Relaxed structures from a DFT study of AlCl3 adsorbed on Si(100)-(2×1), with one Br on each dimer atom

They can include metastable forms and reference structures, such as a clean host or a free molecule. Learned potentials proposed many of the starting structures, and made any amorphous part.

A slab (AlBr8Cl3H16Si56), relaxed in r2SCAN+rVV10 with the first 32 atoms held:
84
Lattice="10.8715 0 0 0 10.8715 0 0 0 32" pbc="T T F"
H 0.806 0.806 5.004
H 6.24 0.804 5
H 1.912 1.912 5.004
H 7.349 1.914 5
H 3.524 3.524 5.004
H 8.958 3.522 5
H 4.63 4.63 5.004
H 10.067 4.632 5
H 0.804 6.24 5
H 6.242 6.242 5.004
H 1.914 7.349 5
H 7.348 7.348 5.004
H 3.522 8.958 5
H 8.959 8.959 5.004
H 4.632 10.067 5
H 10.066 10.066 5.004
Si 0 0 5.927
Si 5.436 0 5.927
Si 2.718 2.718 5.927
Si 8.154 2.718 5.927
Si 0 5.436 5.927
Si 5.436 5.436 5.927
Si 2.718 8.154 5.927
Si 8.154 8.154 5.927
Si 4.077 1.359 7.286
Si 9.513 1.359 7.286
Si 1.359 4.077 7.286
Si 6.795 4.077 7.286
Si 4.077 6.795 7.286
Si 9.513 6.795 7.286
Si 1.359 9.513 7.286
Si 6.795 9.513 7.286
Si 8.132 0.022 8.644
Si 5.459 2.695 8.641
Si 10.85 2.74 8.645
Si 8.176 5.414 8.642
Si 2.696 5.458 8.643
Si 0.021 8.133 8.642
Si 5.414 8.176 8.644
Si 2.74 10.849 8.642
Si 1.358 1.355 9.922
Si 4.078 4.076 9.918
Si 6.799 6.796 9.922
Si 9.513 9.512 9.923
Si 6.794 1.36 10.078
Si 9.512 4.079 10.079
Si 1.358 6.796 10.077
Si 4.075 9.514 10.079
Si 2.722 2.713 11.239
Si 5.441 5.431 11.239
Si 8.157 8.154 11.246
Si 0 10.869 11.247
Si 5.434 0.001 11.475
Si 8.153 2.719 11.475
Si 10.868 5.443 11.477
Si 2.711 8.157 11.477
Si 9.577 1.295 12.721
Si 4.007 1.42 12.729
Si 1.417 4.002 12.712
Si 6.733 4.147 12.729
Si 4.153 6.738 12.712
Si 9.448 6.866 12.736
Si 6.859 9.448 12.721
Si 1.288 9.578 12.737
Si 2.212 0.502 13.946
Si 0.502 2.211 13.938
Si 4.946 3.207 13.944
Si 3.244 4.911 13.877
Si 7.652 5.942 13.946
Si 5.944 7.652 13.938
Si 8.648 10.378 13.934
Si 10.356 8.669 13.954
Br 2.546 5.612 15.94
Br 8.11 0.044 16.016
Br 10.866 2.745 16.026
Br 8.16 5.426 16.038
Br 5.409 8.162 16.026
Br 2.725 10.869 16.04
Br 5.418 2.731 16.05
Br 10.831 8.195 16.068
Al 3.231 4.963 18.488
Cl 5.254 5.445 18.629
Cl 2.675 2.96 18.654
Cl 1.849 6.414 19.104

A slab (AlBr8Cl3H16Si56), relaxed in r2SCAN+rVV10 with the first 32 atoms held:
84
Lattice="10.8715 0 0 0 10.8715 0 0 0 32" pbc="T T F"
H 0.806 0.806 5.004
H 6.24 0.804 5
H 1.912 1.912 5.004
H 7.349 1.914 5
H 3.524 3.524 5.004
H 8.958 3.522 5
H 4.63 4.63 5.004
H 10.067 4.632 5
H 0.804 6.24 5
H 6.242 6.242 5.004
H 1.914 7.349 5
H 7.348 7.348 5.004
H 3.522 8.958 5
H 8.959 8.959 5.004
H 4.632 10.067 5
H 10.066 10.066 5.004
Si 0 0 5.927
Si 5.436 0 5.927
Si 2.718 2.718 5.927
Si 8.154 2.718 5.927
Si 0 5.436 5.927
Si 5.436 5.436 5.927
Si 2.718 8.154 5.927
Si 8.154 8.154 5.927
Si 4.077 1.359 7.286
Si 9.513 1.359 7.286
Si 1.359 4.077 7.286
Si 6.795 4.077 7.286
Si 4.077 6.795 7.286
Si 9.513 6.795 7.286
Si 1.359 9.513 7.286
Si 6.795 9.513 7.286
Si 8.132 0.022 8.643
Si 5.459 2.695 8.641
Si 10.85 2.74 8.645
Si 8.176 5.415 8.641
Si 2.696 5.458 8.643
Si 0.021 8.133 8.642
Si 5.414 8.176 8.644
Si 2.74 10.85 8.642
Si 1.357 1.355 9.921
Si 4.078 4.076 9.918
Si 6.799 6.796 9.921
Si 9.513 9.512 9.923
Si 6.794 1.36 10.078
Si 9.511 4.08 10.079
Si 1.358 6.796 10.077
Si 4.074 9.514 10.079
Si 2.722 2.713 11.238
Si 5.441 5.431 11.238
Si 8.156 8.153 11.246
Si 0 10.869 11.246
Si 5.434 0.002 11.474
Si 8.152 2.72 11.475
Si 10.868 5.444 11.476
Si 2.71 8.158 11.476
Si 9.578 1.296 12.72
Si 4.007 1.421 12.728
Si 1.416 4.002 12.71
Si 6.733 4.147 12.729
Si 4.152 6.738 12.711
Si 9.447 6.867 12.737
Si 6.858 9.448 12.72
Si 1.287 9.578 12.737
Si 2.212 0.503 13.945
Si 0.501 2.211 13.937
Si 4.945 3.209 13.944
Si 3.242 4.912 13.875
Si 7.651 5.942 13.945
Si 5.943 7.652 13.938
Si 8.646 10.379 13.932
Si 10.355 8.671 13.954
Br 2.539 5.614 15.935
Br 8.105 0.049 16.013
Br 10.865 2.745 16.025
Br 8.158 5.426 16.038
Br 5.409 8.159 16.026
Br 2.727 10.867 16.038
Br 5.413 2.739 16.052
Br 10.827 8.198 16.069
Al 3.2 4.951 18.484
Cl 2.676 2.939 18.64
Cl 5.215 5.463 18.638
Cl 1.788 6.374 19.097

A slab (AlBr8Cl3H16Si56), relaxed in r2SCAN+rVV10 with the first 32 atoms held:
84
Lattice="10.8715 0 0 0 10.8715 0 0 0 32" pbc="T T F"
H 0.806 0.806 5.004
H 6.24 0.804 5
H 1.912 1.912 5.004
H 7.349 1.914 5
H 3.524 3.524 5.004
H 8.958 3.522 5
H 4.63 4.63 5.004
H 10.067 4.632 5
H 0.804 6.24 5
H 6.242 6.242 5.004
H 1.914 7.349 5
H 7.348 7.348 5.004
H 3.522 8.958 5
H 8.959 8.959 5.004
H 4.632 10.067 5
H 10.066 10.066 5.004
Si 0 0 5.927
Si 5.436 0 5.927
Si 2.718 2.718 5.927
Si 8.154 2.718 5.927
Si 0 5.436 5.927
Si 5.436 5.436 5.927
Si 2.718 8.154 5.927
Si 8.154 8.154 5.927
Si 4.077 1.359 7.286
Si 9.513 1.359 7.286
Si 1.359 4.077 7.286
Si 6.795 4.077 7.286
Si 4.077 6.795 7.286
Si 9.513 6.795 7.286
Si 1.359 9.513 7.286
Si 6.795 9.513 7.286
Si 8.133 0.021 8.642
Si 5.458 2.696 8.643
Si 10.85 2.74 8.642
Si 8.176 5.414 8.644
Si 2.695 5.459 8.641
Si 0.022 8.132 8.643
Si 5.414 8.176 8.642
Si 2.74 10.85 8.644
Si 1.355 1.358 9.922
Si 4.076 4.078 9.918
Si 6.796 6.799 9.922
Si 9.512 9.513 9.923
Si 6.796 1.358 10.077
Si 9.514 4.075 10.079
Si 1.36 6.795 10.078
Si 4.08 9.512 10.079
Si 10.869 0 11.246
Si 2.713 2.723 11.239
Si 5.432 5.441 11.239
Si 8.154 8.156 11.246
Si 8.158 2.711 11.476
Si 0.001 5.435 11.475
Si 2.72 8.153 11.475
Si 5.443 10.868 11.476
Si 9.578 1.288 12.736
Si 4.002 1.416 12.712
Si 1.421 4.007 12.728
Si 6.738 4.152 12.712
Si 4.147 6.733 12.728
Si 9.448 6.858 12.721
Si 6.866 9.448 12.736
Si 1.296 9.578 12.721
Si 2.21 0.502 13.938
Si 0.502 2.212 13.945
Si 4.912 3.242 13.877
Si 3.208 4.946 13.943
Si 7.652 5.944 13.938
Si 5.942 7.652 13.945
Si 10.378 8.647 13.933
Si 8.67 10.356 13.954
Br 5.608 2.543 15.94
Br 10.866 2.729 16.037
Br 8.158 5.41 16.026
Br 0.047 8.107 16.015
Br 5.426 8.16 16.038
Br 2.743 10.868 16.027
Br 2.738 5.418 16.051
Br 8.195 10.83 16.068
Al 4.939 3.207 18.49
Cl 2.92 2.706 18.641
Cl 5.475 5.215 18.646
Cl 6.342 1.777 19.106

A slab (AlBr8Cl3H16Si56), relaxed in r2SCAN+rVV10 with the first 32 atoms held:
84
Lattice="10.8715 0 0 0 10.8715 0 0 0 32" pbc="T T F"
H 0.806 0.806 5.004
H 6.24 0.804 5
H 1.912 1.912 5.004
H 7.349 1.914 5
H 3.524 3.524 5.004
H 8.958 3.522 5
H 4.63 4.63 5.004
H 10.067 4.632 5
H 0.804 6.24 5
H 6.242 6.242 5.004
H 1.914 7.349 5
H 7.348 7.348 5.004
H 3.522 8.958 5
H 8.959 8.959 5.004
H 4.632 10.067 5
H 10.066 10.066 5.004
Si 0 0 5.927
Si 5.436 0 5.927
Si 2.718 2.718 5.927
Si 8.154 2.718 5.927
Si 0 5.436 5.927
Si 5.436 5.436 5.927
Si 2.718 8.154 5.927
Si 8.154 8.154 5.927
Si 4.077 1.359 7.286
Si 9.513 1.359 7.286
Si 1.359 4.077 7.286
Si 6.795 4.077 7.286
Si 4.077 6.795 7.286
Si 9.513 6.795 7.286
Si 1.359 9.513 7.286
Si 6.795 9.513 7.286
Si 8.133 0.021 8.643
Si 5.459 2.695 8.641
Si 10.85 2.74 8.645
Si 8.176 5.414 8.642
Si 2.696 5.458 8.643
Si 0.022 8.133 8.642
Si 5.414 8.176 8.645
Si 2.74 10.849 8.642
Si 1.358 1.355 9.922
Si 4.078 4.075 9.918
Si 6.798 6.795 9.922
Si 9.513 9.512 9.923
Si 6.795 1.359 10.078
Si 9.512 4.079 10.079
Si 1.358 6.795 10.077
Si 4.074 9.514 10.079
Si 2.723 2.712 11.239
Si 5.441 5.431 11.239
Si 8.157 8.152 11.246
Si 0 10.868 11.246
Si 5.435 0.001 11.474
Si 8.153 2.719 11.474
Si 10.868 5.443 11.477
Si 2.711 8.157 11.476
Si 9.578 1.294 12.72
Si 4.008 1.42 12.729
Si 1.416 4 12.712
Si 6.734 4.146 12.728
Si 4.152 6.737 12.712
Si 9.448 6.865 12.737
Si 6.858 9.446 12.72
Si 1.287 9.577 12.736
Si 2.213 0.5 13.945
Si 0.502 2.209 13.938
Si 4.947 3.207 13.944
Si 3.244 4.91 13.877
Si 7.652 5.94 13.946
Si 5.944 7.65 13.938
Si 8.647 10.377 13.932
Si 10.355 8.669 13.954
Br 2.543 5.603 15.941
Br 8.105 0.046 16.013
Br 10.865 2.742 16.025
Br 8.155 5.422 16.039
Br 5.409 8.153 16.027
Br 2.727 10.86 16.037
Br 5.412 2.733 16.052
Br 10.827 8.191 16.068
Al 3.196 4.933 18.491
Cl 2.676 2.92 18.645
Cl 5.21 5.452 18.641
Cl 1.777 6.347 19.108

A slab (AlBr8Cl3H16Si56), relaxed in r2SCAN+rVV10 with the first 32 atoms held:
84
Lattice="10.8715 0 0 0 10.8715 0 0 0 32" pbc="T T F"
H 0.806 0.806 5.004
H 6.24 0.804 5
H 1.912 1.912 5.004
H 7.349 1.914 5
H 3.524 3.524 5.004
H 8.958 3.522 5
H 4.63 4.63 5.004
H 10.067 4.632 5
H 0.804 6.24 5
H 6.242 6.242 5.004
H 1.914 7.349 5
H 7.348 7.348 5.004
H 3.522 8.958 5
H 8.959 8.959 5.004
H 4.632 10.067 5
H 10.066 10.066 5.004
Si 0 0 5.927
Si 5.436 0 5.927
Si 2.718 2.718 5.927
Si 8.154 2.718 5.927
Si 0 5.436 5.927
Si 5.436 5.436 5.927
Si 2.718 8.154 5.927
Si 8.154 8.154 5.927
Si 4.077 1.359 7.286
Si 9.513 1.359 7.286
Si 1.359 4.077 7.286
Si 6.795 4.077 7.286
Si 4.077 6.795 7.286
Si 9.513 6.795 7.286
Si 1.359 9.513 7.286
Si 6.795 9.513 7.286
Si 8.132 0.022 8.643
Si 5.458 2.696 8.642
Si 10.85 2.74 8.643
Si 8.176 5.414 8.642
Si 2.696 5.458 8.643
Si 0.022 8.132 8.642
Si 5.414 8.176 8.643
Si 2.74 10.85 8.642
Si 1.359 1.358 9.922
Si 4.077 4.075 9.921
Si 6.796 6.794 9.921
Si 9.514 9.512 9.921
Si 6.794 1.36 10.078
Si 9.511 4.077 10.078
Si 1.358 6.795 10.077
Si 4.076 9.514 10.077
Si 0 -0.001 11.244
Si 2.719 2.715 11.243
Si 5.438 5.434 11.242
Si 8.156 8.152 11.243
Si 5.434 0.002 11.474
Si 8.152 2.719 11.476
Si 10.869 5.437 11.474
Si 2.716 8.156 11.474
Si 9.578 1.294 12.723
Si 4.01 1.424 12.729
Si 1.423 4.01 12.718
Si 6.728 4.143 12.729
Si 4.142 6.729 12.716
Si 9.446 6.861 12.729
Si 6.861 9.449 12.719
Si 1.292 9.579 12.728
Si 2.211 0.506 13.939
Si 0.503 2.216 13.932
Si 4.927 3.225 13.936
Si 3.219 4.932 13.924
Si 7.645 5.944 13.938
Si 5.938 7.652 13.923
Si 10.365 8.66 13.938
Si 8.657 10.368 13.932
Br 8.133 0.018 16.028
Br 5.431 2.72 16.04
Br 10.85 2.742 16.026
Br 8.142 5.443 16.044
Br 2.69 5.47 16.011
Br 0.01 8.15 16.038
Br 5.394 8.187 16.009
Br 2.715 10.863 16.04
Cl 2.813 8.02 18.761
Cl 5.33 5.464 18.889
Al 4.168 6.882 19.839
Cl 4.343 7.175 21.877

A slab (AlBr8Cl3H16Si56), relaxed in r2SCAN+rVV10 with the first 32 atoms held:
84
Lattice="10.8715 0 0 0 10.8715 0 0 0 32" pbc="T T F"
H 0.806 0.806 5.004
H 6.24 0.804 5
H 1.912 1.912 5.004
H 7.349 1.914 5
H 3.524 3.524 5.004
H 8.958 3.522 5
H 4.63 4.63 5.004
H 10.067 4.632 5
H 0.804 6.24 5
H 6.242 6.242 5.004
H 1.914 7.349 5
H 7.348 7.348 5.004
H 3.522 8.958 5
H 8.959 8.959 5.004
H 4.632 10.067 5
H 10.066 10.066 5.004
Si 0 0 5.927
Si 5.436 0 5.927
Si 2.718 2.718 5.927
Si 8.154 2.718 5.927
Si 0 5.436 5.927
Si 5.436 5.436 5.927
Si 2.718 8.154 5.927
Si 8.154 8.154 5.927
Si 4.077 1.359 7.286
Si 9.513 1.359 7.286
Si 1.359 4.077 7.286
Si 6.795 4.077 7.286
Si 4.077 6.795 7.286
Si 9.513 6.795 7.286
Si 1.359 9.513 7.286
Si 6.795 9.513 7.286
Si 8.133 0.021 8.641
Si 5.458 2.696 8.643
Si 10.85 2.74 8.644
Si 8.175 5.414 8.643
Si 2.695 5.459 8.64
Si 0.023 8.132 8.643
Si 5.414 8.176 8.644
Si 2.74 10.85 8.643
Si 1.359 1.358 9.923
Si 4.075 4.079 9.917
Si 6.796 6.795 9.923
Si 9.513 9.513 9.921
Si 6.797 1.358 10.076
Si 9.513 4.078 10.079
Si 1.361 6.794 10.078
Si 4.076 9.513 10.079
Si -0.001 -0.001 11.243
Si 2.717 2.724 11.242
Si 5.429 5.438 11.241
Si 8.155 8.155 11.243
Si 8.156 2.713 11.474
Si 0.001 5.437 11.477
Si 2.717 8.153 11.477
Si 5.441 10.87 11.474
Si 9.581 1.292 12.727
Si 4.008 1.421 12.716
Si 1.419 4.006 12.73
Si 6.734 4.147 12.715
Si 4.147 6.735 12.73
Si 9.451 6.865 12.724
Si 6.863 9.444 12.726
Si 1.289 9.575 12.724
Si 2.217 0.498 13.929
Si 0.507 2.206 13.946
Si 4.91 3.247 13.898
Si 3.204 4.95 13.942
Si 7.657 5.937 13.93
Si 5.949 7.648 13.945
Si 10.362 8.664 13.944
Si 8.652 10.373 13.94
Cl 5.497 2.65 15.849
Br 8.101 0.056 16.015
Br 0.014 2.697 16.049
Br 2.71 5.436 16.043
Br 8.181 5.358 16.002
Br 5.453 8.146 16.044
Br 0.002 8.153 16.041
Br 2.79 10.852 16.005
Al 5.098 3.231 18.395
Cl 5.527 5.265 18.523
Br 2.986 2.581 18.742
Cl 6.635 1.889 18.86

A slab (Br8H16Si56), relaxed in r2SCAN+rVV10 with the first 32 atoms held:
80
Lattice="10.8715 0 0 0 10.8715 0 0 0 28" pbc="T T F"
H 0.806 0.806 5.004
H 6.24 0.804 5
H 1.912 1.912 5.004
H 7.349 1.914 5
H 3.524 3.524 5.004
H 8.958 3.522 5
H 4.63 4.63 5.004
H 10.067 4.632 5
H 0.804 6.24 5
H 6.242 6.242 5.004
H 1.914 7.349 5
H 7.348 7.348 5.004
H 3.522 8.958 5
H 8.959 8.959 5.004
H 4.632 10.067 5
H 10.066 10.066 5.004
Si 0 0 5.927
Si 5.436 0 5.927
Si 2.718 2.718 5.927
Si 8.154 2.718 5.927
Si 0 5.436 5.927
Si 5.436 5.436 5.927
Si 2.718 8.154 5.927
Si 8.154 8.154 5.927
Si 4.077 1.359 7.286
Si 9.513 1.359 7.286
Si 1.359 4.077 7.286
Si 6.795 4.077 7.286
Si 4.077 6.795 7.286
Si 9.513 6.795 7.286
Si 1.359 9.513 7.286
Si 6.795 9.513 7.286
Si 8.132 0.022 8.643
Si 5.458 2.696 8.643
Si 10.85 2.74 8.643
Si 8.176 5.414 8.642
Si 2.696 5.458 8.642
Si 0.022 8.132 8.643
Si 5.414 8.176 8.643
Si 2.74 10.85 8.642
Si 1.359 1.359 9.922
Si 4.077 4.077 9.922
Si 6.795 6.795 9.922
Si 9.512 9.513 9.922
Si 6.795 1.359 10.078
Si 9.512 4.077 10.078
Si 1.359 6.795 10.078
Si 4.077 9.513 10.078
Si 0 0 11.243
Si 2.718 2.718 11.243
Si 5.436 5.436 11.243
Si 8.154 8.153 11.243
Si 5.436 0 11.475
Si 8.154 2.718 11.475
Si 0 5.436 11.475
Si 2.718 8.154 11.475
Si 9.579 1.294 12.724
Si 4.012 1.425 12.724
Si 1.425 4.011 12.724
Si 6.729 4.142 12.725
Si 4.143 6.729 12.724
Si 9.447 6.861 12.725
Si 6.86 9.447 12.724
Si 1.293 9.578 12.724
Si 2.213 0.505 13.933
Si 0.505 2.213 13.933
Si 4.931 3.223 13.933
Si 3.223 4.931 13.933
Si 7.649 5.94 13.933
Si 5.941 7.649 13.934
Si 10.367 8.659 13.934
Si 8.658 10.367 13.933
Br 8.142 0.012 16.03
Br 5.445 2.707 16.032
Br 10.861 2.728 16.031
Br 2.705 5.448 16.03
Br 8.166 5.423 16.031
Br 0.01 8.143 16.032
Br 5.426 8.163 16.032
Br 2.73 10.859 16.03
